Relaxed structures from a DFT study of anatase TiO2 with 1 Er for Ti and 1 F for O in 8 formula units; lowest arrangement found, stress-free

They can include metastable forms, forms that only their symmetry keeps from distorting, and reference structures, such as a clean host or a free molecule. Many lattices were held, and may come from another functional. Learned potentials proposed many of the starting structures, and made any amorphous part.

A crystal, started in the anatase structure (ErTi7O15F), relaxed in PBEsol with the lattice free:
{"group": "Cm", "cell": {"a": 7.552, "b": 7.64, "c": 9.97, "beta": 90.24}, "sites": [["Er", "2a", 0.0045, 0, 0.9977], ["F", "2a", 0.0031, 0.5, 0.726], ["O", "2a", 0.0038, 0, 0.7741], ["O", "2a", 0.2203, 0.5, 0.9269], ["O", "2a", 0.2386, 0, 0.5377], ["O", "2a", 0.2646, 0.5, 0.5376], ["O", "2a", 0.2893, 0, 0.9277], ["O", "2a", 0.4936, 0, 0.2192], ["O", "2a", 0.4967, 0.5, 0.2262], ["O", "4b", 0.0013, 0.2606, 0.461], ["O", "4b", 0.0121, 0.2611, 0.0657], ["O", "4b", 0.2502, 0.2509, 0.3018], ["O", "4b", 0.2533, 0.2501, 0.6988], ["Ti", "2a", 0.0037, 0.5, 0.0226], ["Ti", "2a", 0.2439, 0, 0.7319], ["Ti", "2a", 0.2628, 0.5, 0.7335], ["Ti", "4b", 0.0005, 0.2467, 0.26], ["Ti", "4b", 0.2515, 0.2507, 0.4983]]}

A crystal, started in the anatase structure (ErTi7O15F), relaxed in r2SCAN+rVV10 with the lattice free:
{"group": "Cmm2", "cell": {"a": 7.553, "b": 7.647, "c": 9.966}, "sites": [["Er", "2b", 0, 0.5, 0.9977], ["F", "2a", 0, 0, 0.7243], ["O", "2a", 0, 0, 0.2199], ["O", "2b", 0, 0.5, 0.2274], ["O", "2b", 0, 0.5, 0.7739], ["O", "4c", 0.25, 0.25, 0.3016], ["O", "4c", 0.25, 0.25, 0.699], ["O", "4d", 0.2149, 0, 0.9272], ["O", "4d", 0.2354, 0.5, 0.5374], ["O", "4e", 0, 0.238, 0.4614], ["O", "4e", 0, 0.2391, 0.0654], ["Ti", "2a", 0, 0, 0.0228], ["Ti", "4c", 0.25, 0.25, 0.4983], ["Ti", "4d", 0.2405, 0.5, 0.7326], ["Ti", "4e", 0, 0.2532, 0.2602]]}

A crystal, started in the anatase structure (ErTi7O15F), relaxed in LDA with the lattice free:
{"group": "Cm", "cell": {"a": 7.49, "b": 7.567, "c": 9.896, "beta": 90.55}, "sites": [["Er", "2a", 0.4985, 0.5, 0.0024], ["F", "2a", 0.0014, 0.5, 0.2743], ["O", "2a", 0.0001, 0, 0.2259], ["O", "2a", 0.0162, 0, 0.7746], ["O", "2a", 0.0224, 0.5, 0.7814], ["O", "2a", 0.2136, 0.5, 0.0722], ["O", "2a", 0.2415, 0, 0.4627], ["O", "2a", 0.2678, 0.5, 0.4627], ["O", "2a", 0.2822, 0, 0.0735], ["O", "4b", 0.0054, 0.2611, 0.5391], ["O", "4b", 0.2511, 0.2499, 0.3009], ["O", "4b", 0.258, 0.2483, 0.6982], ["O", "4b", 0.4814, 0.2387, 0.9338], ["Ti", "2a", 0.2419, 0, 0.2655], ["Ti", "2a", 0.2602, 0.5, 0.2684], ["Ti", "2a", 0.4999, 0, 0.9771], ["Ti", "4b", 0.0074, 0.247, 0.7399], ["Ti", "4b", 0.2549, 0.2489, 0.5017]]}
